Relaxed structures from a DFT study of one Hf atom on free-standing monolayer h-BN with a four-atom hole (one N and its three neighbours) whose 6 rim atoms each carry one H

They can include metastable forms and reference structures, such as a clean host or a free molecule. Learned potentials proposed many of the starting structures, and made any amorphous part.

A slab (B33H6HfN35), relaxed in r2SCAN+rVV10:
75
Lattice="14.9964 0 0 -7.4982 12.9873 0 0 0 14" pbc="T T F"
H 1.187 1.767 5.52
H 1.78 0.277 6.286
N 1.221 2.289 6.395
H 13.696 1.28 6.544
B 3.791 0.719 6.838
N 3.764 2.162 6.75
N -1.285 2.264 6.764
B -0.024 2.949 6.825
B 2.507 2.912 6.788
H 7.957 11.253 6.832
N -4.947 12.929 6.845
B 5.009 2.886 6.983
N 2.502 4.336 7.038
N -6.179 10.754 6.993
B -4.965 11.484 7.032
B 6.261 0.718 7.131
N 6.254 2.16 7.098
N 5.002 4.324 7.12
N -0.007 4.362 7.107
B 1.249 5.061 7.137
N -2.488 12.981 7.055
B 7.503 2.881 7.24
B 12.483 2.889 7.173
B 3.751 5.049 7.156
N -3.729 10.803 7.247
B -2.489 11.536 7.207
B 8.749 0.713 7.341
N 8.749 2.157 7.331
N 7.498 4.323 7.287
N 12.493 4.329 7.31
B 6.248 5.045 7.269
B -1.256 5.057 7.27
N 1.248 6.493 7.281
N 3.747 6.485 7.296
B 2.496 7.207 7.333
B 8.745 9.358 7.321
N -1.25 10.818 7.307
B -0.001 11.538 7.317
N 0 12.981 7.256
N 11.26 2.146 7.4
B 10.006 2.872 7.374
N 9.998 4.319 7.375
B 8.747 5.043 7.367
B 11.246 5.043 7.399
N -1.253 6.493 7.37
N 6.246 6.485 7.392
N 8.743 6.488 7.421
B -2.501 7.207 7.422
B -0.003 7.21 7.35
B 4.993 7.206 7.401
B 9.996 7.204 7.445
N -2.499 8.649 7.406
N 2.488 8.644 7.418
N 10 8.646 7.405
N -0.006 8.652 7.383
B -3.745 9.362 7.361
B -1.252 9.373 7.372
B 1.243 9.371 7.401
N 1.238 10.813 7.397
N 11.246 6.485 7.45
B 7.493 7.215 7.453
N 4.985 8.639 7.539
N 7.491 8.665 7.525
B 3.733 9.361 7.529
B 2.483 11.532 7.494
N 2.487 12.977 7.469
B 11.234 0.708 7.616
N 3.713 10.797 7.611
B 6.227 9.361 7.718
B 4.931 11.504 7.912
N 4.891 12.932 7.977
N 6.135 10.746 8.073
H 13.239 0.414 8.275
H 6.951 11.247 8.397
Hf 1.172 1.222 8.48

A slab (B33H6HfN35, net moment 2 μB), relaxed in r2SCAN+rVV10:
75
Lattice="14.9964 0 0 -7.4982 12.9873 0 0 0 14" pbc="T T F"
H 1.994 0.158 5.645
H 1.138 1.65 5.644
N 1.207 2.269 6.448
N -4.931 12.898 6.448
H 13.701 1.299 6.495
H 7.974 11.213 6.491
B 3.794 0.693 6.73
N 3.733 2.156 6.723
N -1.293 2.289 6.684
B 2.496 2.942 6.728
B -0.047 2.968 6.745
N -6.163 10.723 6.684
B -4.952 11.463 6.746
N 2.5 4.367 6.936
N -2.468 12.97 6.938
B 4.994 2.884 6.968
B 6.261 0.715 7.077
N 6.241 2.162 7.072
B 12.476 2.904 7.104
N 4.992 4.325 7.072
N -0.008 4.361 7.069
B 1.249 5.075 7.076
B 3.749 5.066 7.077
B 8.752 9.352 7.107
N -3.726 10.801 7.07
B -2.479 11.533 7.077
B 7.493 2.883 7.204
N 7.491 4.326 7.234
B 6.243 5.049 7.204
B -1.259 5.065 7.226
N 1.248 6.503 7.229
N 3.75 6.5 7.216
B -3.742 9.365 7.228
N -1.243 10.818 7.231
N 0.005 12.986 7.216
B 8.75 0.719 7.304
N 8.744 2.164 7.291
N 11.258 2.157 7.342
B 10 2.88 7.323
N -2.506 4.34 7.251
N 9.994 4.326 7.315
B 8.742 5.048 7.296
B 11.241 5.052 7.338
N -1.252 6.499 7.326
N 6.245 6.492 7.292
N 8.743 6.492 7.316
B -0.002 7.219 7.308
B 2.499 7.22 7.268
B 4.997 7.219 7.305
B 7.494 7.221 7.325
B 9.996 7.209 7.339
N -4.993 8.647 7.254
N -2.496 8.654 7.328
N -0.001 8.659 7.343
N 7.497 8.672 7.343
B -1.248 9.377 7.309
B 0.003 11.543 7.268
N 9.991 -0.001 7.427
N 11.245 6.493 7.38
B -2.502 7.214 7.359
N 2.495 8.656 7.36
N 4.994 8.654 7.427
B 1.248 9.38 7.358
B 3.742 9.374 7.447
N 1.245 10.821 7.36
B 2.491 11.542 7.447
N 3.727 10.811 7.537
B 11.241 0.719 7.555
B 6.243 9.376 7.555
B 4.956 11.52 7.796
N 6.171 10.769 7.886
N 4.912 12.949 7.889
H 13.254 0.438 8.179
H 7.006 11.262 8.174
Hf 1.852 1.073 8.356

A slab (B33H6HfN35), relaxed in r2SCAN+rVV10:
75
Lattice="14.9964 0 0 -7.4982 12.9873 0 0 0 14" pbc="T T F"
H 1.299 1.376 5.471
N 1.283 2.33 5.79
B 0.033 2.937 6.123
H 13.75 1.249 6.171
B 2.525 2.925 6.213
N -1.233 2.255 6.267
N 3.747 2.172 6.412
N 2.516 4.354 6.446
N 0.005 4.354 6.456
B 1.276 5.077 6.511
N 5.007 0.002 6.593
B 3.757 0.73 6.59
B 6.254 0.723 6.612
N 6.252 2.168 6.631
B 5.001 2.891 6.554
N 5.009 4.335 6.628
B -1.246 5.084 6.634
B 3.764 5.062 6.613
N 1.256 6.504 6.632
N 7.502 0 6.664
B 7.503 2.885 6.736
B 12.496 2.864 6.681
N -2.48 4.325 6.741
N -1.247 6.514 6.675
N 3.755 6.497 6.743
B 0.004 7.227 6.667
B 2.507 7.219 6.725
N 0.002 8.662 6.702
B -1.249 9.382 6.72
N -1.243 10.823 6.687
B -2.489 11.546 6.686
B 0.003 11.544 6.693
B 8.748 0.716 6.761
N 11.258 2.133 6.84
N 8.753 2.161 6.782
B 10.01 2.87 6.825
N 7.506 4.329 6.801
B 6.256 5.053 6.784
B -2.497 7.221 6.788
N -2.496 8.658 6.78
N 2.497 8.654 6.804
B -3.745 9.376 6.839
B 1.25 9.379 6.753
N -3.725 10.813 6.775
N 1.246 10.819 6.76
H 7.948 11.296 6.757
B -4.967 11.534 6.823
N -4.938 12.961 6.796
N 10.011 4.321 6.853
B 8.755 5.048 6.876
B 11.252 5.05 6.855
N -3.74 6.488 6.883
N 6.253 6.492 6.922
B 5 7.211 6.901
N -6.185 10.797 6.886
B 2.486 11.534 6.904
N 2.487 12.975 6.889
H 1.718 0.473 7.031
N 8.752 6.493 6.962
B 7.498 7.22 7.028
B 10.003 7.212 6.954
N -4.993 8.653 6.965
B 3.736 9.366 6.984
B 8.749 9.376 7.026
B 11.224 0.702 7.078
N 4.985 8.643 7.057
N 3.717 10.803 7.072
N 7.49 8.665 7.181
B 6.214 9.35 7.34
B 4.911 11.502 7.471
N 4.875 12.936 7.507
N 6.085 10.725 7.748
H 13.151 0.455 7.914
H 6.872 11.177 8.186
Hf -0.842 3.345 8.53

A slab (B33H6HfN35), relaxed in r2SCAN+rVV10:
75
Lattice="14.9964 0 0 -7.4982 12.9873 0 0 0 14" pbc="T T F"
H 1.222 1.456 5.14
N 1.227 2.343 5.614
H 13.689 1.288 5.713
N -1.288 2.275 5.919
B -0.036 2.969 5.906
B 2.485 2.934 6.003
N 3.721 2.176 6.16
N -0.023 4.367 6.244
B 4.978 2.897 6.319
B 12.476 2.898 6.322
N 2.484 4.353 6.259
B 1.23 5.074 6.311
N 4.986 0.009 6.385
B 3.749 0.746 6.351
B 6.238 0.731 6.404
N 6.229 2.173 6.405
N 4.981 4.337 6.407
N 12.476 4.34 6.443
B -1.273 5.066 6.402
B 3.731 5.062 6.411
B -2.503 11.546 6.44
N 7.482 0.006 6.458
H 1.655 0.48 6.51
B 8.733 0.725 6.54
N 8.734 2.169 6.548
B 7.483 2.892 6.503
N -1.271 6.502 6.503
N 1.23 6.506 6.452
N 3.728 6.497 6.542
B -0.021 7.222 6.492
B 2.478 7.22 6.536
N -0.022 8.663 6.518
B -1.269 9.382 6.51
N -3.738 10.806 6.466
N -1.262 10.826 6.466
H 7.91 11.287 6.45
B -4.979 11.515 6.528
B -0.016 11.55 6.489
N -4.967 12.963 6.547
N 11.252 2.156 6.571
B 9.994 2.882 6.567
N 7.48 4.334 6.56
N 9.982 4.329 6.578
B 6.229 5.056 6.555
B 8.73 5.053 6.621
B 11.23 5.053 6.567
N 11.228 6.495 6.63
B -2.519 7.215 6.571
N -2.516 8.656 6.552
N 2.471 8.657 6.613
B -3.762 9.369 6.576
B 1.226 9.383 6.562
N -6.217 10.807 6.625
N 1.224 10.825 6.561
N 9.972 0.001 6.658
N 6.226 6.495 6.693
N 8.725 6.498 6.712
B 4.973 7.215 6.682
B 9.979 7.214 6.703
N 9.979 8.658 6.714
B 2.467 11.545 6.684
B 11.22 0.721 6.808
B 7.473 7.222 6.787
N 4.962 8.648 6.827
B 3.712 9.372 6.767
B 8.723 9.37 6.781
N 3.694 10.81 6.838
N 7.468 8.668 6.934
B 6.192 9.361 7.087
B 4.898 11.515 7.193
N 4.873 12.949 7.208
H 13.205 0.451 7.502
N 6.077 10.744 7.455
H 6.85 11.212 7.916
Hf -5.552 12.362 8.86

A slab (B33H6HfN35), relaxed in r2SCAN+rVV10:
75
Lattice="14.9964 0 0 -7.4982 12.9873 0 0 0 14" pbc="T T F"
H 2.082 0.095 5.562
H 1.118 1.762 5.564
H 13.653 1.413 6.171
H 8.047 11.123 6.166
N 1.2 2.287 6.476
N -4.921 12.889 6.473
N -1.286 2.283 6.733
N -6.167 10.737 6.727
B 3.774 0.71 6.774
N 3.74 2.163 6.774
B 2.498 2.919 6.775
B -0.044 2.992 6.797
B -4.932 11.459 6.793
B 4.993 2.887 7.012
N 4.996 0.002 7.064
N 6.241 2.167 7.132
N 2.496 4.331 7.065
N 4.994 4.328 7.131
Hf 0.42 0.245 7.195
B 6.249 0.725 7.168
B 12.48 2.899 7.193
N -0.011 4.362 7.191
B 1.248 5.063 7.202
B 3.748 5.055 7.167
B 8.747 9.364 7.188
N -3.73 10.803 7.187
B -2.493 11.542 7.2
N 7.492 0.003 7.298
B 7.494 2.887 7.262
N 7.493 4.33 7.291
B -1.262 5.065 7.348
B 6.244 5.053 7.26
N 1.248 6.495 7.345
N 3.745 6.492 7.296
B -3.746 9.368 7.344
N -1.253 10.827 7.344
B 8.746 0.721 7.37
N 8.744 2.166 7.356
N 11.261 2.155 7.417
B 10.001 2.88 7.396
N 9.993 4.327 7.4
N 12.491 4.334 7.368
B 8.742 5.051 7.368
B 11.24 5.052 7.444
N 6.244 6.496 7.353
N 8.74 6.497 7.397
B -0.003 7.217 7.421
B 2.497 7.217 7.357
B 4.994 7.22 7.366
B 7.492 7.227 7.393
B 9.991 7.214 7.441
N -0.005 8.659 7.443
N 2.492 8.655 7.433
N 7.493 8.681 7.412
N 9.995 8.656 7.364
B -1.253 9.382 7.42
B 1.245 9.381 7.439
N 1.24 10.824 7.434
B -0.003 11.547 7.358
N 9.989 0.001 7.49
N -1.255 6.499 7.452
N 11.241 6.494 7.493
B -2.505 7.216 7.481
N -2.501 8.657 7.45
N 4.992 8.656 7.486
B 3.74 9.377 7.509
B 2.489 11.544 7.511
B 11.241 0.716 7.636
B 6.238 9.383 7.631
N 3.727 10.814 7.602
B 4.951 11.52 7.902
N 6.166 10.765 8.015
N 4.904 12.95 8.018
H 13.209 0.445 8.438
H 6.987 11.222 8.436

A slab (B33H6HfN35), relaxed in r2SCAN+rVV10:
75
Lattice="14.9964 0 0 -7.4982 12.9873 0 0 0 14" pbc="T T F"
H 1.267 1.27 4.726
H 13.724 1.269 4.733
N 1.259 2.253 4.945
N -1.264 2.252 4.951
B -0.003 2.924 5.039
B 2.5 2.885 5.284
B 12.491 2.885 5.291
N -0.002 4.345 5.279
N 2.502 4.327 5.397
N 12.49 4.327 5.401
B -1.255 5.05 5.372
B 1.25 5.05 5.37
B 6.25 0.714 5.508
B 8.741 0.714 5.513
N 3.733 2.146 5.502
N 11.259 2.145 5.51
N 6.244 2.158 5.535
N 8.747 2.158 5.539
B 4.989 2.874 5.525
B 10.003 2.874 5.53
B 3.747 5.042 5.525
B 11.245 5.042 5.528
N -1.254 6.488 5.452
N 1.249 6.489 5.452
B -2.501 7.202 5.546
B -0.002 7.206 5.457
B 2.496 7.202 5.547
N -0.003 8.647 5.476
B -1.25 9.367 5.514
B 1.245 9.367 5.517
N -1.245 10.809 5.501
N 1.24 10.809 5.504
B -0.003 11.534 5.475
N -0.002 12.978 5.465
B 7.496 2.88 5.559
N 4.997 4.321 5.551
N 7.496 4.323 5.622
N 9.994 4.321 5.555
B 6.246 5.045 5.646
B 8.745 5.045 5.647
N 3.747 6.483 5.601
N 11.244 6.483 5.602
N -2.497 8.643 5.585
N 2.492 8.643 5.588
B -2.482 11.531 5.617
B 2.477 11.531 5.624
N -2.489 12.975 5.587
N 2.484 12.975 5.595
B 3.77 0.713 5.729
B 11.221 0.713 5.738
B 4.991 7.2 5.746
B 10 7.2 5.745
N 6.248 6.49 5.771
N 8.743 6.49 5.771
B -3.735 9.357 5.751
B 3.729 9.357 5.757
N -3.709 10.798 5.789
N 3.704 10.798 5.798
B 7.496 7.218 5.887
N -4.987 8.637 5.869
N 4.982 8.637 5.873
N 7.496 8.664 6.121
B -4.905 11.506 6.141
N -4.883 12.941 6.126
N 4.877 12.941 6.137
B 6.202 9.353 6.168
B 8.789 9.353 6.164
B 4.899 11.506 6.15
H 1.786 0.472 6.387
H 13.205 0.472 6.397
N -6.09 10.763 6.491
N 6.085 10.762 6.499
H -0.001 0.47 7.512
Hf 7.498 11.586 7.615
H 7.502 10.773 9.274

A slab (B33H6HfN35), relaxed in r2SCAN+rVV10:
75
Lattice="14.9964 0 0 -7.4982 12.9873 0 0 0 14" pbc="T T F"
H 1.279 1.316 5.128
H 13.682 1.323 5.186
N 1.267 2.289 5.387
B 0.022 2.931 5.631
N -1.241 2.192 5.703
B 2.52 2.895 5.773
N 0.001 4.327 5.945
N 3.741 2.141 5.976
N 2.509 4.323 5.972
B 1.259 5.043 6.009
B 6.252 0.694 6.144
B 4.998 2.86 6.093
B 12.505 2.881 6.119
N 12.493 4.323 6.102
B -1.257 5.041 6.063
B 3.757 5.031 6.13
N 1.251 6.473 6.132
N -2.493 12.96 6.126
B 3.754 0.699 6.15
N 6.25 2.139 6.161
B 7.503 2.856 6.248
N 5.003 4.304 6.152
B 11.247 5.029 6.243
N -1.251 6.473 6.15
N 3.75 6.465 6.248
B -2.502 7.189 6.235
B -0.001 7.192 6.161
B 2.5 7.187 6.23
N -2.498 8.626 6.25
N -0.002 8.629 6.206
B -1.251 9.351 6.216
N -1.244 10.793 6.198
H 7.955 11.281 6.241
B -2.49 11.515 6.201
B 0.001 11.514 6.214
N 0.001 12.958 6.193
B 8.746 0.688 6.282
N 8.758 2.133 6.292
N 11.281 2.108 6.319
B 10.014 2.846 6.311
N 7.502 4.298 6.297
N 10.006 4.292 6.299
B 6.252 5.022 6.286
B 8.752 5.019 6.34
N 11.246 6.468 6.295
N 2.492 8.623 6.313
B -3.747 9.344 6.312
B 1.245 9.347 6.264
N -3.725 10.782 6.273
N 1.243 10.788 6.278
B -4.965 11.503 6.342
N 6.248 6.461 6.409
N 8.746 6.464 6.412
B 4.995 7.18 6.394
B 9.997 7.187 6.391
N 9.999 8.625 6.422
N -6.185 10.77 6.368
B 2.484 11.504 6.412
N -4.937 12.929 6.368
N 2.483 12.947 6.401
B 11.236 0.655 6.546
B 7.495 7.191 6.494
N 4.981 8.611 6.544
B 3.732 9.335 6.481
B 8.744 9.348 6.492
N 7.488 8.634 6.643
N 3.716 10.773 6.564
H 1.727 0.418 6.675
B 6.213 9.319 6.811
B 4.92 11.483 6.927
N 4.924 12.922 6.951
N 6.088 10.695 7.207
H 6.882 11.159 7.617
Hf 13.599 1.333 7.851
H 0.132 0.963 8.872

A slab (B33H6HfN35), relaxed in r2SCAN+rVV10:
75
Lattice="14.9964 0 0 -7.4982 12.9873 0 0 0 14" pbc="T T F"
H 1.934 1.107 4.726
Hf 1.218 0.699 6.38
H 7.095 12.75 6.472
N 1.221 2.333 7.499
N -4.867 12.876 7.507
H 13.692 1.314 7.596
H 7.983 11.199 7.615
B 3.793 0.695 7.834
B 2.5 2.935 7.829
B -0.016 2.988 7.847
N 3.744 2.16 7.877
N -1.27 2.29 7.859
N -6.15 10.741 7.875
B -4.918 11.477 7.859
B 4.996 2.883 8.111
N 2.511 4.351 8.122
N -2.474 12.984 8.129
N 6.25 2.167 8.228
N 5.003 4.327 8.227
N 0 4.377 8.199
B 1.26 5.075 8.238
B 3.76 5.061 8.249
N -3.707 10.797 8.211
B -2.472 11.539 8.246
B 6.264 0.723 8.252
B 12.493 2.909 8.26
B 8.767 9.362 8.273
N 7.507 0.004 8.393
N 8.754 2.168 8.444
B 7.502 2.887 8.353
N -2.495 4.345 8.406
N 7.503 4.33 8.381
B -1.249 5.073 8.375
B 6.253 5.051 8.354
B 8.753 5.052 8.445
N 1.261 6.504 8.404
N 3.758 6.497 8.391
N 6.256 6.495 8.448
B 2.51 7.221 8.443
N -4.982 8.651 8.416
B -3.728 9.367 8.384
N -1.234 10.825 8.41
B 0.011 11.549 8.446
B 8.755 0.724 8.467
N 11.271 2.161 8.487
B 10.012 2.884 8.47
N 10.004 4.33 8.465
B 11.252 5.056 8.491
N -3.741 6.496 8.539
N -1.241 6.505 8.494
N 8.753 6.497 8.47
B -2.491 7.219 8.526
B 0.01 7.222 8.477
B 5.006 7.218 8.47
B 7.504 7.226 8.477
B 10.006 7.213 8.496
N -2.484 8.657 8.499
N 0.01 8.662 8.516
N 2.505 8.658 8.536
N 7.508 8.677 8.498
B -1.237 9.383 8.481
B 1.258 9.383 8.532
N 1.253 10.826 8.536
N 9.997 0.003 8.591
N 5.002 8.653 8.595
B 3.751 9.376 8.619
B 2.499 11.546 8.617
B 11.247 0.723 8.703
B 6.251 9.375 8.712
N 3.735 10.813 8.71
B 4.966 11.524 8.952
N 4.917 12.951 9.041
N 6.177 10.767 9.05
H 13.263 0.463 9.258
H 7.031 11.25 9.274

A slab (B33H6HfN35, net moment 2 μB), relaxed in r2SCAN+rVV10:
75
Lattice="14.9964 0 0 -7.4982 12.9873 0 0 0 14" pbc="T T F"
H 1.705 0.408 5.173
N -4.937 12.918 5.398
N -3.719 10.789 5.513
B -4.957 11.5 5.534
B -2.486 11.532 5.532
B 3.756 0.714 5.553
N -1.266 6.49 5.641
N 1.242 6.499 5.63
B -2.514 7.202 5.645
B -0.013 7.209 5.616
N -2.506 8.64 5.574
N -0.01 8.65 5.601
B -3.751 9.353 5.579
B -1.257 9.368 5.569
N -1.246 10.811 5.561
N -2.495 12.977 5.584
B 6.245 0.716 5.677
N 3.733 2.154 5.694
N 6.239 2.158 5.725
B 4.987 2.879 5.711
N 2.494 4.339 5.673
N 4.991 4.324 5.736
N -0.012 4.364 5.748
B -1.27 5.054 5.742
B 1.243 5.062 5.682
B 3.743 5.051 5.688
N 3.741 6.492 5.71
N 11.233 6.481 5.727
B 2.49 7.212 5.686
B 9.985 7.199 5.741
N 9.985 8.638 5.66
B 1.235 9.371 5.697
B -0.007 11.537 5.672
N -0.008 12.98 5.724
B 2.495 2.902 5.818
B 7.488 2.879 5.818
N 7.486 4.323 5.836
B 6.239 5.046 5.809
B 11.233 5.042 5.838
N 8.731 6.492 5.834
N 2.483 8.65 5.753
B 8.75 9.366 5.827
N -6.186 10.813 5.822
N 1.232 10.812 5.756
B 8.729 0.713 5.877
H 13.791 1.238 5.912
N 8.735 2.156 5.906
B -0.007 2.945 5.935
N 9.985 4.317 5.89
N 12.48 4.326 5.87
B 8.735 5.043 5.852
N 6.238 6.492 5.873
B 4.983 7.205 5.851
B 7.484 7.221 5.916
N -1.244 2.24 5.955
B 9.99 2.871 5.982
B 12.481 2.882 6.001
N 4.968 8.637 6.013
N 7.481 8.678 6.04
B 3.715 9.358 5.968
B 2.46 11.528 5.979
N 2.463 12.971 6.037
N 11.236 2.143 6.148
N 1.241 2.281 6.091
N 3.686 10.789 6.138
B 11.18 0.7 6.337
B 6.193 9.35 6.271
H 1.204 1.38 6.539
B 4.865 11.466 6.597
N 6.088 10.71 6.775
N 4.788 12.889 6.807
H 13.057 0.378 7.253
Hf 7.81 11.463 7.41
H 0.202 0.314 7.707
H 8.408 10.447 8.826

A slab (B33H6HfN35), relaxed in r2SCAN+rVV10:
75
Lattice="14.9964 0 0 -7.4982 12.9873 0 0 0 14" pbc="T T F"
H 13.526 1.643 5.202
H 1.29 1.367 5.695
N -1.293 2.256 5.995
N 1.242 2.263 6.157
B -0.021 2.973 6.198
B 2.523 2.89 6.486
N 3.757 2.141 6.616
N 0.015 4.365 6.56
B 3.783 0.687 6.707
B 5.015 2.862 6.732
N 2.524 4.32 6.668
B 1.273 5.052 6.692
H 8.013 11.287 6.703
N -2.457 12.958 6.719
B 6.28 0.698 6.759
N 6.271 2.143 6.775
B 12.576 2.839 6.808
N 5.023 4.306 6.814
B 3.775 5.031 6.814
B -1.234 5.05 6.789
N -6.143 10.751 6.843
N -3.677 10.767 6.846
B -4.919 11.477 6.826
B -2.45 11.512 6.809
N -4.9 12.896 6.806
N 0.033 12.964 6.827
B 8.769 0.703 6.905
N 8.776 2.141 6.885
N 11.286 2.115 6.92
B 7.522 2.864 6.857
B 10.035 2.856 6.905
N -2.459 4.308 6.892
N 7.525 4.305 6.918
N 10.031 4.298 6.944
B 6.275 5.026 6.931
N -1.217 6.483 6.903
N 1.284 6.483 6.854
N 3.778 6.47 6.937
B 0.032 7.199 6.896
B 2.531 7.195 6.94
N 0.039 8.639 6.934
B -3.705 9.336 6.95
B -1.212 9.354 6.92
N -1.202 10.796 6.863
B 0.037 11.522 6.882
B 8.781 5.023 6.977
B 11.292 5.016 6.971
N -3.713 6.462 7.019
B -2.466 7.188 6.975
N -4.959 8.621 7.05
N -2.456 8.626 6.96
N 2.533 8.638 7.021
B 1.283 9.358 6.976
N 1.286 10.803 6.975
H 1.721 0.335 7.093
N 6.276 6.467 7.058
N 8.776 6.467 7.058
B 5.025 7.186 7.063
B 7.527 7.194 7.125
B 10.035 7.181 7.058
B 8.784 9.345 7.056
B 2.52 11.524 7.096
N 2.518 12.968 7.065
B 11.233 0.724 7.21
N 5.019 8.625 7.21
N 7.522 8.643 7.242
B 3.775 9.352 7.16
N 3.766 10.804 7.236
B 6.26 9.333 7.423
B 4.971 11.493 7.6
N 12.451 0.011 7.772
N 6.149 10.73 7.796
Hf -0.634 1.327 7.929
H 6.965 11.219 8.14
H 12.395 0.167 8.798

A slab (B33H6HfN35), relaxed in r2SCAN+rVV10:
75
Lattice="14.9964 0 0 -7.4982 12.9873 0 0 0 14" pbc="T T F"
Hf 7.495 10.846 5.644
H 1.244 1.306 5.79
H 13.739 1.305 5.797
N -1.265 2.273 6.092
N 1.253 2.273 6.086
B -0.006 2.948 6.187
B 2.495 2.904 6.426
B 12.49 2.904 6.435
N -0.006 4.364 6.459
N 7.493 0.011 6.621
N 3.731 2.169 6.636
N 11.254 2.168 6.646
N -2.507 4.345 6.573
N 2.496 4.345 6.566
B -1.257 5.069 6.557
B 1.246 5.069 6.554
B -0.006 11.555 6.649
N 5.005 0.01 6.738
N 9.98 0.01 6.745
B 6.247 0.735 6.656
B 8.738 0.735 6.66
N 6.242 2.179 6.675
N 8.744 2.178 6.68
B 4.986 2.896 6.664
B 7.493 2.901 6.7
B 9.999 2.896 6.672
N 4.994 4.342 6.704
N 9.991 4.342 6.711
B 3.74 5.059 6.696
B 11.245 5.059 6.702
N -1.256 6.507 6.656
N 1.244 6.507 6.654
B -2.501 7.221 6.749
B -0.006 7.226 6.66
B 2.49 7.221 6.748
N -0.006 8.667 6.679
B -1.252 9.388 6.709
B 1.24 9.388 6.711
N -1.25 10.831 6.683
N 1.239 10.831 6.686
N 7.493 4.345 6.768
B 6.242 5.065 6.799
B 8.743 5.065 6.802
N -3.75 6.499 6.799
N 3.739 6.499 6.795
N -2.497 8.663 6.788
N 2.485 8.663 6.789
B -2.489 11.554 6.774
B 2.478 11.554 6.779
B 3.767 0.741 6.875
B 11.218 0.74 6.884
N 6.244 6.51 6.936
N 8.741 6.51 6.939
B 4.98 7.216 6.935
B 10.005 7.216 6.936
B -3.734 9.377 6.934
B 3.723 9.377 6.938
N -3.725 10.822 6.932
N 3.713 10.822 6.938
B 7.493 7.228 7.042
N -4.973 8.648 7.074
N 4.961 8.648 7.076
B -4.913 11.554 7.245
N 7.493 8.685 7.285
B 6.194 9.364 7.277
B 8.791 9.364 7.279
B 4.902 11.554 7.25
N -4.881 12.974 7.291
N 4.869 12.973 7.3
H 1.761 0.485 7.471
H 13.224 0.485 7.48
N -6.144 10.819 7.552
N 6.133 10.818 7.552
H 6.639 11.194 8.35
H 8.355 11.193 8.356
